Relaxed structures from a DFT study of the aqueous cleavage of the Sn-O bond of Sn(OH)3-OIn(OH)2(H2O) (a cluster model of an oxide of In, Ga, Zn or Sn, such as IGZO or ITO) by H3PO4; 3 further explicit waters

They can include metastable forms and fragments. Learned potentials proposed many of the starting structures.

The reactants' complex (16 H, 1 In, 14 O, 1 P and 1 Sn atoms, singlet), relaxed in B3LYP-D4 in a continuum of water:
33
pbc="F F F"
O 2.433 -2.834 1.718
In 1.384 -1.472 0.581
O 0.429 -3.143 -0.552
O 2.309 0.345 1.535
O 0.376 -0.133 -0.788
Sn -1.64 -0.082 -1.343
O -3.58 -0.219 -1.923
O -1.285 -1.925 -2.077
O -2.024 0.217 0.639
O -0.82 2.398 1.644
P 0.163 3.201 0.665
O 1.234 2.246 0.153
O -0.734 3.639 -0.584
O 0.611 4.425 1.387
O 3.018 -1.421 -1.021
O -0.396 -1.367 1.956
O -1.222 1.658 -2.283
H 2.976 -2.363 2.368
H 0.005 -3.802 0.021
H 1.925 1.178 1.104
H 2.117 0.411 2.485
H -4.065 0.595 -1.713
H -2.101 -2.36 -2.373
H -2.974 0.204 0.843
H -1.254 1.588 1.254
H -0.29 -2.783 -1.163
H 0.679 0.788 -0.565
H 2.957 -0.646 -1.606
H 3.921 -1.409 -0.661
H -1.088 -0.758 1.557
H -0.181 -1.006 2.831
H -0.916 2.9 -1.241
H -1.966 1.928 -2.847

The products' complex (16 H, 1 In, 14 O, 1 P and 1 Sn atoms, singlet), relaxed in B3LYP-D4 in a continuum of water:
33
pbc="F F F"
O 1.34 2.463 -3.187
In 0.542 1.269 -1.744
O -1.399 2.187 -1.214
O -0.599 -0.342 -2.694
O 1.09 1.913 0.25
Sn -0.289 -2.017 0.785
O 1.007 -2.579 -0.701
O -0.994 -3.704 1.578
O 1.373 -1.46 1.803
O -2.821 0.809 3.19
P -1.8 0.669 1.95
O -0.664 1.653 2.12
O -1.351 -0.81 2.13
O -2.562 0.839 0.642
O 3.127 0.247 0.795
O 2.055 -0.326 -1.6
O -1.613 -1.427 -0.643
H 0.925 3.338 -3.147
H -1.887 1.671 -0.475
H -1.049 -0.854 -1.915
H -1.318 -0.008 -3.256
H 0.53 -3.005 -1.432
H -0.534 -4.48 1.22
H 1.099 -1.045 2.637
H -3.179 1.706 3.297
H -2.011 2.231 -1.967
H 0.377 1.802 0.973
H 3.968 0.296 1.273
H 1.9 1.438 0.571
H 2.681 -0.126 -0.859
H 1.652 -1.216 -1.335
H -2.157 -0.685 -0.286
H 2.562 -0.448 1.24

An intermediate (16 H, 1 In, 14 O, 1 P and 1 Sn atoms, singlet), relaxed in B3LYP-D4 in a continuum of water:
33
pbc="F F F"
O 1.268 2.289 -3.409
In 0.413 0.956 -2.141
O -0.869 2.581 -1.223
O -1.383 -0.165 -2.634
O 0.711 0.326 -0.145
Sn 0.118 -1.496 0.733
O -1.575 -1.507 -0.482
O -0.242 -3.163 1.808
O 1.408 -2.342 -0.62
O -2.812 0.599 0.726
P -1.762 0.931 1.905
O -2.524 1.357 3.117
O -0.986 -0.411 2.133
O -0.765 1.973 1.363
O 1.661 1.55 2.701
O 1.511 -0.889 -2.749
O 1.844 -0.998 2.04
H 1.885 1.826 -3.997
H -0.917 2.474 -0.225
H -1.547 -0.774 -1.822
H -2.173 0.394 -2.726
H -2.049 -2.354 -0.466
H 0.242 -3.919 1.438
H 1.219 -3.282 -0.766
H -2.506 -0.172 0.177
H -0.537 3.478 -1.393
H 0.345 1.04 0.436
H 1.581 1.705 3.655
H 0.792 1.824 2.32
H 2.436 -0.72 -2.991
H 1.526 -1.529 -1.953
H 1.881 -1.55 2.839
H 1.805 -0.035 2.352

An intermediate (16 H, 1 In, 14 O, 1 P and 1 Sn atoms, singlet), relaxed in B3LYP-D4 in a continuum of water:
33
pbc="F F F"
O -2.129 3.658 1.803
In -0.931 2.183 1.067
O -0.887 0.941 2.904
O -0.447 2.823 -0.988
O -1.867 0.51 0.141
Sn -1.02 -0.919 -1.201
O -0.679 0.706 -2.394
O -2.859 -1.544 -1.745
O -0.09 -2.253 -2.434
O 1.601 -2.882 0.979
P 0.553 -1.701 1.022
O 0.603 -1.112 2.401
O -0.844 -2.21 0.55
O 0.865 -0.692 -0.141
O 1.617 -3.983 -1.374
O 1.175 2.629 1.477
O 2.605 1.313 -0.219
H -2.261 4.339 1.126
H 1.638 -3.358 0.079
H 0.433 3.225 -1.076
H -0.475 2.016 -1.622
H 0.02 0.527 -3.043
H -3.549 -0.974 -1.371
H -0.711 -2.616 -3.086
H 2.033 0.498 -0.219
H -0.536 1.404 3.682
H -2.436 0.06 0.788
H 1.209 -4.863 -1.357
H 0.948 -3.387 -1.823
H 1.807 2.144 0.84
H 1.437 2.367 2.376
H -0.297 0.126 2.756
H 3.472 1.025 0.104

An intermediate (16 H, 1 In, 14 O, 1 P and 1 Sn atoms, singlet), relaxed in B3LYP-D4 in a continuum of water:
33
pbc="F F F"
O -3.675 -1.076 -1.394
In -1.826 -0.301 -1.083
O -0.789 -2.114 -1.791
O -0.614 0.808 -2.519
O -0.557 -0.397 0.691
Sn 1.448 1.241 0.8
O -0.077 2.549 0.539
O 2.909 2.621 0.777
O 1.077 1.038 2.775
O 1.711 -1.959 -1.285
P 2.495 -0.683 -0.982
O 3.816 -0.587 -1.683
O 2.614 -0.494 0.6
O 1.579 0.619 -1.242
O -1.538 0.421 2.945
O -2.369 1.648 -0.188
O 0.501 -2.736 1.031
H -4.346 -0.44 -1.101
H 0.223 -2.034 -1.652
H 0.33 0.751 -2.131
H -0.584 0.385 -3.393
H 0.202 3.276 -0.041
H 3.742 2.235 0.463
H 1.617 0.325 3.155
H 1.046 -2.642 0.209
H -0.932 -2.281 -2.736
H -1.067 -0.149 1.536
H -1.731 -0.279 3.587
H -0.601 0.696 3.122
H -1.494 2.088 0.103
H -2.797 2.254 -0.814
H -0.13 -3.447 0.839
H -0.185 -1.335 0.859
